Relaxed point defects in Nd2O3 (Ia-3)

Each is one defect in a periodic cell, named by the atoms that it adds and removes. Nearby atoms may have rearranged, and its site needn't be the most stable one. Unless it was free, the lattice is the bulk crystal's, which may come from another functional.

One O vacancy (Nd32O47, charge +2), loosely relaxed in r2SCAN:
79
Lattice="0 0 -11.1401 0 11.1401 0 11.1401 0 0" pbc="T T T"
Nd 8.333 2.425 -11.126
Nd 0.012 5.597 -11.108
Nd 8.352 8.014 -11.138
Nd 2.798 8.665 -11.103
Nd 5.585 11.129 -11.12
O 3.98 1.421 -10.043
O 7.146 4.138 -10.039
O 1.562 7.009 -10.003
O 9.588 9.722 -10.046
O 10.037 1.556 -9.708
O 1.117 3.989 -9.706
O 6.68 7.133 -9.711
O 4.437 9.587 -9.686
O 7.009 1.116 -9.588
O 4.123 4.446 -9.595
O 9.706 6.693 -9.57
O 1.422 10.057 -9.558
Nd 5.587 2.808 -8.745
Nd 0 8.343 -8.717
Nd 8.672 -0.001 -8.389
Nd 2.453 5.576 -8.354
Nd 8.017 5.565 -8.359
Nd 3.115 11.131 -8.36
Nd 0.004 2.78 -7.992
Nd 5.565 8.349 -8.02
O 9.707 4.423 -7.131
O 4.131 6.693 -7.12
O 6.996 10.026 -7.122
O 4.499 1.591 -7.044
O 6.67 4.003 -7.011
O 1.107 7.153 -6.999
O 10.008 9.543 -7.013
O 1.456 1.15 -6.947
O 9.579 1.388 -6.681
O 1.575 4.147 -6.686
O 7.138 7.004 -6.696
O 3.994 9.72 -6.694
Nd 2.972 2.526 -5.72
Nd 11.055 10.976 -5.692
Nd 8.33 3.103 -5.587
Nd 0.001 5.587 -5.581
Nd 5.594 5.596 -5.561
Nd 2.788 8.027 -5.571
Nd 8.309 8.669 -5.555
Nd 5.568 11.114 -5.574
O 4.026 4.171 -4.461
O 7.082 1.43 -4.449
O 9.563 6.988 -4.441
O 1.559 9.801 -4.432
O 10.104 3.897 -4.162
O 3.989 1.186 -4.052
O 4.451 7.155 -4.135
O 6.668 9.575 -4.137
O 7.031 4.435 -4.003
O 1.425 6.726 -4.008
O 9.704 10.033 -4.021
Nd 5.558 2.803 -3.12
Nd 11.135 8.356 -3.106
Nd 7.996 0.007 -2.785
Nd 3.122 5.6 -2.785
Nd 8.693 5.58 -2.788
Nd 2.561 11.018 -2.711
Nd 5.596 8.322 -2.436
Nd 11.044 2.891 -2.327
O 9.692 1.133 -1.569
O 1.416 4.482 -1.556
O 7.025 6.67 -1.577
O 4.158 9.991 -1.551
O 6.663 1.56 -1.432
O 4.435 4.017 -1.444
O 10.023 7.131 -1.431
O 1.151 9.553 -1.409
O 1.561 1.447 -1.331
O 9.6 4.123 -1.108
O 4.012 7.007 -1.115
O 7.137 9.706 -1.121
Nd 0 0 -0.018
Nd 2.786 3.125 -0.021
Nd 5.569 5.57 -0.005

One O vacancy (Nd32O47), relaxed in r2SCAN:
79
Lattice="0 0 -11.1401 0 11.1401 0 11.1401 0 0" pbc="T T T"
Nd 11.133 5.577 -11.134
Nd 8.349 8.014 -11.137
Nd 2.785 8.694 -11.136
O 3.997 1.431 -10.035
O 7.134 4.137 -10.017
O 1.56 7.01 -10.025
O 9.581 9.708 -10.039
O 10.025 1.564 -9.712
O 1.108 4.004 -9.711
O 6.683 7.129 -9.703
O 4.456 9.573 -9.707
O 7.002 1.121 -9.583
O 4.129 4.45 -9.584
O 9.703 6.688 -9.568
O 1.432 10.03 -9.573
Nd 5.569 2.79 -8.704
Nd 0.001 8.349 -8.706
Nd 2.444 5.575 -8.363
Nd 3.132 11.137 -8.355
Nd 8.684 11.135 -8.376
Nd 8.017 5.562 -8.348
Nd 0.003 2.777 -8.007
Nd 5.568 8.348 -8.013
O 1.444 1.125 -7.106
O 9.713 4.439 -7.12
O 4.13 6.687 -7.132
O 7.003 10.012 -7.14
O 4.493 1.529 -7.03
O 6.691 3.995 -7
O 1.108 7.136 -6.998
O 10.015 9.564 -7.017
O 9.56 1.412 -6.718
O 1.581 4.143 -6.713
O 7.135 6.997 -6.691
O 4.001 9.698 -6.691
Nd 2.858 2.514 -5.643
Nd 8.365 3.113 -5.558
Nd 5.578 5.571 -5.569
Nd 2.782 8.013 -5.572
Nd 8.349 8.685 -5.571
Nd 5.569 11.128 -5.57
Nd 11.114 11.09 -5.635
Nd 0.013 5.543 -5.547
O 4.022 4.149 -4.457
O 9.58 7.001 -4.457
O 1.566 9.748 -4.457
O 7.129 1.426 -4.45
O 9.984 4.028 -4.097
O 4.452 7.138 -4.137
O 6.691 9.563 -4.136
O 4.123 1.115 -4.023
O 6.998 4.451 -4.001
O 1.437 6.705 -4
O 9.702 10.01 -4.023
Nd 5.564 2.78 -3.129
Nd -0.001 8.361 -3.128
Nd 8.023 0.003 -2.793
Nd 3.121 5.566 -2.786
Nd 8.686 5.585 -2.786
Nd 2.485 11.114 -2.771
Nd 11.106 2.829 -2.412
Nd 5.574 8.348 -2.444
O 9.699 1.13 -1.556
O 6.995 6.696 -1.56
O 4.142 10.021 -1.564
O 1.419 4.472 -1.549
O 6.681 1.565 -1.435
O 4.451 4.004 -1.434
O 10.019 7.149 -1.432
O 1.127 9.571 -1.432
O 1.559 1.439 -1.176
O 9.559 4.153 -1.107
O 4.001 7.002 -1.115
O 7.138 9.71 -1.118
Nd 0.004 0.007 -0.01
Nd 5.576 0.003 0.001
Nd 8.35 2.444 0.001
Nd 2.776 3.126 -0.009
Nd 5.567 5.568 0

One O vacancy (Nd32O47, charge -2), loosely relaxed in r2SCAN:
79
Lattice="0 0 -11.1401 0 11.1401 0 11.1401 0 0" pbc="T T T"
Nd 0.014 0.017 -11.137
Nd 5.579 0.026 -11.137
Nd 8.33 2.442 -11.104
Nd 0.004 5.572 -11.121
Nd 2.782 8.694 -11.135
O 3.978 1.447 -10.046
O 7.114 4.151 -10.011
O 1.575 7.003 -10.025
O 9.596 9.709 -10.042
O 10.022 1.562 -9.71
O 1.109 4 -9.705
O 4.116 4.506 -9.685
O 6.696 7.139 -9.722
O 4.455 9.582 -9.715
O 6.977 1.127 -9.565
O 9.711 6.692 -9.565
O 1.434 10.023 -9.58
Nd 0.017 8.355 -8.682
Nd 5.485 2.865 -8.642
Nd 8.661 11.125 -8.371
Nd 2.486 5.51 -8.293
Nd 8.031 5.547 -8.344
Nd 3.135 11.133 -8.342
Nd 0.002 2.775 -7.997
Nd 5.569 8.351 -8.023
O 1.47 1.173 -7.104
O 4.543 1.408 -7.058
O 9.721 4.448 -7.117
O 4.119 6.766 -7.142
O 6.987 9.995 -7.136
O 6.799 3.957 -6.999
O 1.111 7.131 -6.992
O 9.937 9.531 -7.022
O 9.564 1.398 -6.788
O 1.483 4.152 -6.668
O 7.12 6.97 -6.731
O 4.006 9.685 -6.68
Nd 2.957 2.609 -5.749
Nd 5.52 5.479 -5.646
Nd 2.779 8.027 -5.572
Nd 8.333 8.651 -5.573
Nd 0.008 11.109 -5.626
Nd 5.569 11.109 -5.562
Nd 8.433 3.064 -5.524
Nd 11.133 5.57 -5.548
O 7.123 1.412 -4.456
O 4.015 4.142 -4.361
O 9.565 6.992 -4.441
O 1.565 9.755 -4.423
O 10.005 4.085 -4.079
O 4.441 7.138 -4.143
O 6.703 9.563 -4.128
O 4.157 1.105 -4.018
O 7.005 4.416 -4.003
O 1.433 6.715 -3.998
O 9.683 9.908 -4.021
Nd 5.573 2.77 -3.123
Nd 11.138 8.364 -3.114
Nd 2.49 0.012 -2.797
Nd 8.088 0.023 -2.831
Nd 3.12 5.576 -2.783
Nd 8.668 5.582 -2.795
Nd 5.578 8.362 -2.464
Nd 11.058 2.797 -2.428
O 1.415 4.483 -1.556
O 7 6.724 -1.572
O 4.139 10.035 -1.572
O 9.681 1.127 -1.48
O 6.692 1.57 -1.431
O 4.466 4.008 -1.437
O 10.024 7.142 -1.422
O 1.134 9.578 -1.425
O 1.551 1.452 -1.19
O 9.532 4.151 -1.095
O 4.009 7.018 -1.124
O 7.152 9.726 -1.115
Nd 2.772 3.145 -0.024
Nd 5.576 5.58 -0.018
Nd 8.358 8.027 -0.001

One O vacancy (Nd32O47, charge -1, atomic moments summing to 0.4 μB), loosely relaxed in r2SCAN:
79
Lattice="0 0 -11.1401 0 11.1401 0 11.1401 0 0" pbc="T T T"
Nd 5.571 0.023 -11.131
Nd 8.329 2.444 -11.113
Nd 0.001 5.572 -11.125
Nd 2.781 8.691 -11.132
O 3.972 1.443 -10.035
O 7.117 4.151 -10.015
O 1.569 7.001 -10.021
O 9.584 9.709 -10.039
O 10.019 1.563 -9.709
O 1.108 3.995 -9.705
O 4.113 4.496 -9.667
O 6.689 7.14 -9.715
O 4.452 9.581 -9.714
O 6.98 1.13 -9.566
O 9.707 6.694 -9.57
O 1.428 10.025 -9.57
Nd 5.503 2.853 -8.658
Nd 0.009 8.344 -8.696
Nd 8.669 11.135 -8.374
Nd 2.477 5.528 -8.311
Nd 8.025 5.558 -8.348
Nd 3.134 11.132 -8.348
Nd 11.134 2.781 -8.001
Nd 5.568 8.353 -8.02
O 1.455 1.147 -7.1
O 4.531 1.438 -7.051
O 9.715 4.451 -7.118
O 4.115 6.758 -7.143
O 7.002 10 -7.136
O 6.774 3.975 -7.008
O 1.107 7.141 -6.99
O 9.994 9.559 -7.013
O 9.559 1.409 -6.749
O 1.495 4.148 -6.68
O 7.119 6.98 -6.71
O 3.998 9.695 -6.685
Nd 2.94 2.593 -5.73
Nd 5.515 5.497 -5.641
Nd 2.781 8.027 -5.57
Nd 8.338 8.664 -5.573
Nd 5.571 11.117 -5.565
Nd 11.108 11.112 -5.623
Nd 8.392 3.098 -5.544
Nd 11.138 5.563 -5.545
O 7.13 1.418 -4.446
O 4.015 4.144 -4.377
O 9.568 7.002 -4.446
O 1.561 9.771 -4.447
O 9.995 4.058 -4.091
O 4.441 7.134 -4.149
O 6.7 9.558 -4.131
O 4.137 1.117 -4.028
O 6.994 4.435 -4.012
O 1.431 6.721 -3.996
O 9.687 9.96 -4.025
Nd 5.568 2.779 -3.122
Nd 11.135 8.367 -3.121
Nd 8.048 0.009 -2.802
Nd 3.116 5.573 -2.783
Nd 8.67 5.585 -2.796
Nd 2.495 11.137 -2.783
Nd 5.571 8.353 -2.46
Nd 11.07 2.817 -2.416
O 1.412 4.478 -1.551
O 6.997 6.717 -1.573
O 4.134 10.034 -1.572
O 9.68 1.124 -1.509
O 6.683 1.567 -1.429
O 4.455 4.007 -1.436
O 10.021 7.144 -1.429
O 1.13 9.578 -1.429
O 1.549 1.445 -1.194
O 9.544 4.147 -1.106
O 4.003 7.017 -1.123
O 7.132 9.72 -1.113
Nd 0.004 0.013 -0.003
Nd 2.772 3.14 -0.022
Nd 5.57 5.578 -0.016
Nd 8.35 8.022 -0.002

One O vacancy (Nd32O47, charge +1, atomic moments summing to 0.3 μB), relaxed in r2SCAN:
79
Lattice="0 0 -11.1401 0 11.1401 0 11.1401 0 0" pbc="T T T"
Nd 5.578 0 -11.131
Nd 8.343 2.438 -11.136
Nd 0.001 5.584 -11.126
Nd 2.788 8.683 -11.121
O 3.991 1.431 -10.036
O 7.138 4.14 -10.031
O 1.559 7.008 -10.016
O 9.578 9.715 -10.036
O 10.028 1.564 -9.71
O 1.112 4 -9.708
O 6.68 7.135 -9.708
O 4.446 9.582 -9.7
O 7.004 1.124 -9.583
O 4.126 4.452 -9.586
O 9.703 6.69 -9.573
O 1.426 10.043 -9.567
Nd 5.573 2.803 -8.719
Nd 0 8.348 -8.713
Nd 8.68 0.003 -8.377
Nd 2.444 5.574 -8.356
Nd 8.012 5.568 -8.356
Nd 3.122 11.139 -8.359
Nd 0 2.783 -8.004
Nd 5.565 8.353 -8.015
O 1.443 1.13 -7.052
O 9.708 4.44 -7.13
O 4.128 6.693 -7.129
O 7 10.027 -7.132
O 4.475 1.577 -7.022
O 6.681 4.002 -7.007
O 1.107 7.148 -7.001
O 10.019 9.565 -7.009
O 9.571 1.411 -6.694
O 1.576 4.142 -6.691
O 7.135 7.005 -6.691
O 3.999 9.716 -6.692
Nd 2.887 2.494 -5.656
Nd 11.086 11.044 -5.657
Nd 8.349 3.12 -5.572
Nd 0.003 5.576 -5.571
Nd 5.579 5.582 -5.57
Nd 2.785 8.023 -5.572
Nd 8.329 8.686 -5.563
Nd 5.57 11.13 -5.57
O 7.115 1.432 -4.45
O 4.015 4.152 -4.465
O 9.571 7.002 -4.453
O 1.563 9.772 -4.445
O 10.042 3.985 -4.131
O 4.45 7.144 -4.138
O 6.676 9.573 -4.138
O 4.074 1.143 -4.029
O 7.01 4.451 -4.004
O 1.43 6.715 -4.005
O 9.701 10.025 -4.019
Nd 5.564 2.793 -3.128
Nd 11.135 8.36 -3.119
Nd 8.005 0.004 -2.786
Nd 3.123 5.583 -2.788
Nd 8.694 5.581 -2.793
Nd 2.514 11.073 -2.734
Nd 11.082 2.852 -2.376
Nd 5.581 8.337 -2.441
O 9.698 1.131 -1.566
O 1.42 4.472 -1.56
O 7.009 6.683 -1.569
O 4.142 10.012 -1.562
O 6.673 1.566 -1.434
O 4.444 4.012 -1.441
O 10.021 7.139 -1.434
O 1.132 9.565 -1.421
O 1.56 1.442 -1.221
O 9.587 4.131 -1.122
O 4.003 7.006 -1.117
O 7.132 9.708 -1.119
Nd 11.138 0.004 -0.01
Nd 2.781 3.129 -0.013
Nd 5.566 5.572 -0.004
Nd 8.349 8.014 0

One O vacancy (Nd32O47, charge +2), loosely relaxed in HSE06:
79
Lattice="0 0 -11.1401 0 11.1401 0 11.1401 0 0" pbc="T T T"
Nd 8.332 2.415 -11.121
Nd 0.015 5.604 -11.1
Nd 2.792 8.674 -11.107
Nd 5.583 11.138 -11.126
O 3.985 1.427 -10.039
O 7.139 4.133 -10.029
O 1.562 7.011 -9.998
O 9.593 9.719 -10.036
O 10.028 1.548 -9.7
O 1.125 3.995 -9.702
O 6.692 7.128 -9.71
O 4.431 9.592 -9.691
O 7.008 1.123 -9.595
O 4.123 4.448 -9.61
O 9.708 6.702 -9.573
O 1.424 10.05 -9.559
Nd 5.585 2.819 -8.752
Nd 0.006 8.336 -8.727
Nd 8.677 0.001 -8.393
Nd 2.444 5.571 -8.351
Nd 8.01 5.565 -8.358
Nd 3.128 11.124 -8.371
Nd 0.006 2.784 -7.979
Nd 5.566 8.344 -8.014
O 4.504 1.584 -7.057
O 9.713 4.422 -7.116
O 4.129 6.702 -7.115
O 6.995 10.019 -7.117
O 6.689 4.005 -7.01
O 1.118 7.145 -6.998
O 10 9.537 -7.022
O 1.452 1.154 -6.929
O 9.582 1.386 -6.688
O 1.579 4.144 -6.692
O 7.133 7.006 -6.699
O 4.003 9.719 -6.703
Nd 3.004 2.52 -5.751
Nd 11.038 10.949 -5.719
Nd 8.34 3.115 -5.573
Nd 0.011 5.585 -5.577
Nd 5.594 5.593 -5.568
Nd 2.792 8.019 -5.572
Nd 8.303 8.673 -5.557
Nd 5.578 11.105 -5.576
O 4.039 4.166 -4.46
O 7.074 1.429 -4.446
O 9.565 6.985 -4.437
O 1.545 9.806 -4.422
O 3.968 1.183 -4.069
O 10.107 3.906 -4.141
O 4.446 7.146 -4.135
O 6.677 9.578 -4.139
O 7.029 4.431 -4.004
O 1.429 6.73 -4.012
O 9.701 10.027 -4.037
Nd 5.554 2.797 -3.135
Nd 11.132 8.35 -3.119
Nd 7.984 0.008 -2.785
Nd 3.134 5.6 -2.783
Nd 8.69 5.595 -2.786
Nd 2.558 11.002 -2.694
Nd 5.593 8.324 -2.433
Nd 11.019 2.916 -2.285
O 9.684 1.138 -1.552
O 7.023 6.683 -1.575
O 1.417 4.484 -1.538
O 4.154 9.992 -1.547
O 1.548 1.443 -1.354
O 6.672 1.557 -1.435
O 4.432 4.024 -1.448
O 10.016 7.131 -1.434
O 1.148 9.552 -1.407
O 9.592 4.139 -1.101
O 4.02 7.011 -1.117
O 7.127 9.706 -1.128
Nd 2.788 3.136 -0.022
Nd 5.574 5.572 -0.006
Nd 8.353 8.008 0.001
Nd 11.13 11.134 -0.009

One O vacancy (Nd32O47, charge +1, atomic moments summing to 0.3 μB), relaxed in HSE06:
79
Lattice="0 0 -11.1401 0 11.1401 0 11.1401 0 0" pbc="T T T"
Nd 5.576 0.001 -11.136
Nd 8.337 2.429 -11.128
Nd 0.002 5.595 -11.118
Nd 2.79 8.686 -11.121
O 3.999 1.434 -10.031
O 7.131 4.139 -10.022
O 1.554 7.014 -10.009
O 9.585 9.712 -10.028
O 10.022 1.557 -9.705
O 1.118 4.007 -9.705
O 6.69 7.129 -9.709
O 4.443 9.585 -9.705
O 7.001 1.122 -9.594
O 4.133 4.45 -9.593
O 9.702 6.699 -9.578
O 1.429 10.031 -9.572
Nd 5.579 2.803 -8.728
Nd -0.001 8.344 -8.719
Nd 8.681 0.001 -8.384
Nd 2.44 5.577 -8.359
Nd 8.007 5.569 -8.354
Nd 3.137 11.132 -8.365
Nd 0.002 2.784 -7.986
Nd 5.566 8.352 -8.012
O 9.711 4.437 -7.117
O 4.133 6.699 -7.125
O 6.999 10.017 -7.13
O 1.447 1.129 -7.044
O 4.47 1.575 -7.029
O 6.692 4.009 -7.006
O 1.116 7.139 -7.001
O 10.008 9.568 -7.013
O 9.575 1.403 -6.703
O 1.582 4.142 -6.705
O 7.126 7.004 -6.698
O 4.008 9.712 -6.7
Nd 2.903 2.496 -5.673
Nd 11.08 11.027 -5.673
Nd 8.353 3.124 -5.565
Nd 0.012 5.566 -5.563
Nd 5.582 5.584 -5.569
Nd 2.791 8.01 -5.574
Nd 8.322 8.685 -5.567
Nd 5.572 11.126 -5.578
O 4.028 4.151 -4.466
O 7.101 1.431 -4.447
O 9.577 7 -4.449
O 1.556 9.77 -4.44
O 10.028 3.996 -4.113
O 4.447 7.138 -4.134
O 6.684 9.58 -4.14
O 4.066 1.145 -4.044
O 7.01 4.446 -4.009
O 1.433 6.72 -4.01
O 9.699 10.014 -4.038
Nd 5.561 2.794 -3.137
Nd 11.133 8.358 -3.129
Nd 8.002 0.009 -2.791
Nd 3.13 5.577 -2.79
Nd 8.693 5.592 -2.791
Nd 2.498 11.071 -2.729
Nd 5.576 8.345 -2.434
Nd 11.066 2.866 -2.348
O 7.004 6.699 -1.566
O 4.13 10.016 -1.56
O 9.693 1.14 -1.546
O 1.415 4.471 -1.539
O 6.68 1.559 -1.436
O 4.438 4.02 -1.441
O 10.014 7.137 -1.434
O 1.14 9.566 -1.419
O 1.549 1.442 -1.224
O 9.586 4.14 -1.114
O 4.01 7.008 -1.124
O 7.125 9.71 -1.128
Nd 2.786 3.142 -0.01
Nd 5.569 5.574 -0.006
Nd 8.35 8.009 -0.001
Nd 11.133 11.137 -0.006

One O vacancy (Nd32O47), relaxed in HSE06:
79
Lattice="0 0 -11.1401 0 11.1401 0 11.1401 0 0" pbc="T T T"
Nd 8.347 2.434 -11.136
Nd 11.133 5.582 -11.128
Nd 8.35 8.007 -11.139
Nd 2.784 8.697 -11.137
O 4.008 1.432 -10.032
O 7.126 4.136 -10.013
O 1.553 7.011 -10.016
O 9.586 9.705 -10.031
O 10.02 1.558 -9.709
O 1.113 4.011 -9.706
O 6.69 7.122 -9.704
O 4.449 9.577 -9.711
O 7 1.122 -9.593
O 4.133 4.448 -9.59
O 9.701 6.695 -9.574
O 1.431 10.018 -9.58
Nd 5.572 2.789 -8.712
Nd 11.138 8.345 -8.712
Nd 2.438 5.575 -8.362
Nd 3.144 11.134 -8.361
Nd 8.688 11.135 -8.378
Nd 8.007 5.562 -8.348
Nd 0.004 2.776 -7.989
Nd 5.568 8.349 -8.008
O 1.445 1.123 -7.102
O 9.716 4.437 -7.108
O 4.134 6.692 -7.128
O 7.001 10.007 -7.137
O 4.481 1.526 -7.033
O 6.701 3.999 -7
O 1.12 7.131 -6.999
O 10.004 9.568 -7.02
O 9.564 1.406 -6.723
O 1.586 4.143 -6.719
O 7.127 6.996 -6.698
O 4.008 9.697 -6.698
Nd 2.863 2.514 -5.648
Nd 8.372 3.121 -5.551
Nd 5.581 5.569 -5.57
Nd 2.789 8.002 -5.572
Nd 8.343 8.689 -5.575
Nd 5.567 11.13 -5.575
Nd 11.113 11.079 -5.645
Nd 0.018 5.542 -5.544
O 4.033 4.145 -4.458
O 9.587 7.005 -4.452
O 1.561 9.747 -4.451
O 7.12 1.428 -4.447
O 9.979 4.047 -4.087
O 4.448 7.128 -4.135
O 6.695 9.57 -4.138
O 4.123 1.122 -4.031
O 6.999 4.448 -4.007
O 1.439 6.709 -4.006
O 9.7 10.002 -4.04
Nd 5.566 2.782 -3.138
Nd 11.138 8.362 -3.138
Nd 8.019 0.006 -2.798
Nd 3.127 5.558 -2.789
Nd 8.692 5.591 -2.787
Nd 2.475 11.114 -2.766
Nd 11.1 2.836 -2.392
Nd 5.572 8.351 -2.437
O 6.992 6.704 -1.555
O 4.137 10.019 -1.56
O 9.696 1.138 -1.54
O 1.416 4.467 -1.53
O 6.688 1.558 -1.438
O 4.442 4.01 -1.436
O 10.014 7.146 -1.433
O 1.134 9.577 -1.432
O 1.551 1.438 -1.169
O 9.561 4.156 -1.106
O 4.005 7.002 -1.123
O 7.134 9.709 -1.129
Nd 0 0.003 -0.007
Nd 5.577 0 -0.004
Nd 2.777 3.138 -0.004
Nd 5.567 5.569 -0.003

One O vacancy (Nd32O47, charge -1, atomic moments summing to 0.4 μB), relaxed in HSE06:
79
Lattice="0 0 -11.1401 0 11.1401 0 11.1401 0 0" pbc="T T T"
Nd 5.575 0.019 -11.133
Nd 8.324 2.435 -11.108
Nd 0.005 5.583 -11.12
Nd 2.781 8.696 -11.133
O 3.985 1.447 -10.032
O 7.108 4.149 -10.008
O 1.563 7.007 -10.02
O 9.588 9.705 -10.03
O 10.013 1.556 -9.705
O 1.113 4 -9.702
O 4.119 4.488 -9.679
O 6.695 7.134 -9.716
O 4.446 9.587 -9.716
O 6.987 1.12 -9.578
O 9.709 6.699 -9.573
O 1.427 10.015 -9.578
Nd 5.502 2.854 -8.662
Nd 0.012 8.337 -8.704
Nd 3.148 11.133 -8.354
Nd 8.678 11.134 -8.373
Nd 2.481 5.52 -8.312
Nd 8.016 5.558 -8.344
Nd 11.136 2.781 -7.984
Nd 5.572 8.356 -8.012
O 1.453 1.14 -7.102
O 9.714 4.445 -7.104
O 4.123 6.761 -7.145
O 7.001 10.003 -7.127
O 4.518 1.443 -7.049
O 6.78 3.978 -7.007
O 1.122 7.133 -6.993
O 9.995 9.563 -7.013
O 9.566 1.401 -6.741
O 1.497 4.149 -6.696
O 7.115 6.983 -6.72
O 4.005 9.696 -6.693
Nd 2.936 2.594 -5.737
Nd 5.512 5.492 -5.65
Nd 2.791 8.014 -5.575
Nd 8.334 8.676 -5.575
Nd 5.563 11.122 -5.567
Nd 11.118 11.099 -5.635
Nd 8.39 3.108 -5.536
Nd 0.007 5.554 -5.543
O 7.12 1.419 -4.442
O 4.023 4.144 -4.387
O 9.571 7.006 -4.445
O 1.558 9.768 -4.444
O 9.985 4.071 -4.078
O 4.432 7.125 -4.146
O 6.699 9.564 -4.131
O 4.132 1.125 -4.033
O 6.995 4.429 -4.017
O 1.43 6.723 -4.002
O 9.688 9.969 -4.037
Nd 5.564 2.786 -3.132
Nd 11.133 8.366 -3.133
Nd 8.034 0.013 -2.805
Nd 3.122 5.566 -2.789
Nd 8.677 5.592 -2.796
Nd 2.481 11.133 -2.776
Nd 5.568 8.352 -2.452
Nd 11.069 2.827 -2.391
O 6.995 6.722 -1.571
O 4.129 10.03 -1.569
O 9.677 1.135 -1.5
O 1.409 4.474 -1.53
O 6.685 1.563 -1.429
O 4.447 4.015 -1.44
O 10.015 7.145 -1.43
O 1.132 9.58 -1.428
O 1.539 1.442 -1.186
O 9.547 4.152 -1.104
O 4.007 7.016 -1.129
O 7.131 9.717 -1.124
Nd 11.135 0.006 -0.001
Nd 2.775 3.151 -0.018
Nd 5.568 5.576 -0.016
Nd 8.35 8.013 -0.001

One O vacancy (Nd32O47, charge -2), loosely relaxed in HSE06:
79
Lattice="0 0 -11.1401 0 11.1401 0 11.1401 0 0" pbc="T T T"
Nd 0.007 0.011 -11.13
Nd 5.584 0.026 -11.123
Nd 8.316 2.425 -11.093
Nd 0.023 5.589 -11.111
Nd 2.786 8.698 -11.138
O 1.559 7.025 -10.058
O 3.982 1.458 -10.03
O 7.103 4.153 -10.004
O 9.604 9.7 -10.039
O 10.017 1.552 -9.698
O 1.116 3.996 -9.694
O 4.107 4.518 -9.732
O 6.704 7.144 -9.729
O 4.446 9.591 -9.713
O 7.015 1.077 -9.595
O 9.717 6.699 -9.572
O 1.437 10.01 -9.574
Nd 0.03 8.325 -8.702
Nd 5.444 2.912 -8.623
Nd 3.158 11.135 -8.351
Nd 8.679 11.12 -8.374
Nd 2.523 5.464 -8.257
Nd 8.026 5.554 -8.347
Nd 0.004 2.774 -7.979
Nd 5.581 8.358 -8.016
O 1.456 1.135 -7.111
O 4.542 1.407 -7.054
O 9.718 4.444 -7.107
O 4.126 6.806 -7.146
O 7.009 9.994 -7.118
O 6.828 3.974 -7.009
O 1.126 7.13 -6.984
O 9.989 9.542 -7.009
O 9.568 1.391 -6.754
O 7.126 6.981 -6.753
O 1.459 4.138 -6.671
O 4.004 9.693 -6.687
Nd 2.966 2.614 -5.771
Nd 5.481 5.448 -5.698
Nd 2.793 8.018 -5.574
Nd 8.333 8.66 -5.572
Nd 0.001 11.102 -5.639
Nd 5.564 11.114 -5.561
Nd 8.408 3.099 -5.533
Nd 0.002 5.555 -5.542
O 7.137 1.405 -4.439
O 4.017 4.133 -4.356
O 9.567 7.005 -4.436
O 1.559 9.763 -4.438
O 9.988 4.084 -4.067
O 4.401 7.138 -4.137
O 6.708 9.557 -4.123
O 4.157 1.105 -4.008
O 7.009 4.391 -4.013
O 1.421 6.723 -3.991
O 9.682 9.95 -4.031
Nd 5.57 2.778 -3.127
Nd 11.134 8.368 -3.126
Nd 2.477 0 -2.786
Nd 8.049 0.012 -2.811
Nd 3.129 5.574 -2.792
Nd 8.671 5.582 -2.799
Nd 5.57 8.355 -2.46
Nd 11.061 2.821 -2.38
O 7 6.733 -1.584
O 4.131 10.032 -1.579
O 9.675 1.135 -1.484
O 1.416 4.473 -1.533
O 6.689 1.564 -1.426
O 4.454 4.016 -1.45
O 10.015 7.147 -1.432
O 1.137 9.581 -1.429
O 1.543 1.449 -1.19
O 9.538 4.148 -1.101
O 4.014 7.02 -1.136
O 7.139 9.718 -1.122
Nd 2.78 3.161 -0.017
Nd 5.574 5.578 -0.023
Nd 8.354 8.02 -0.007
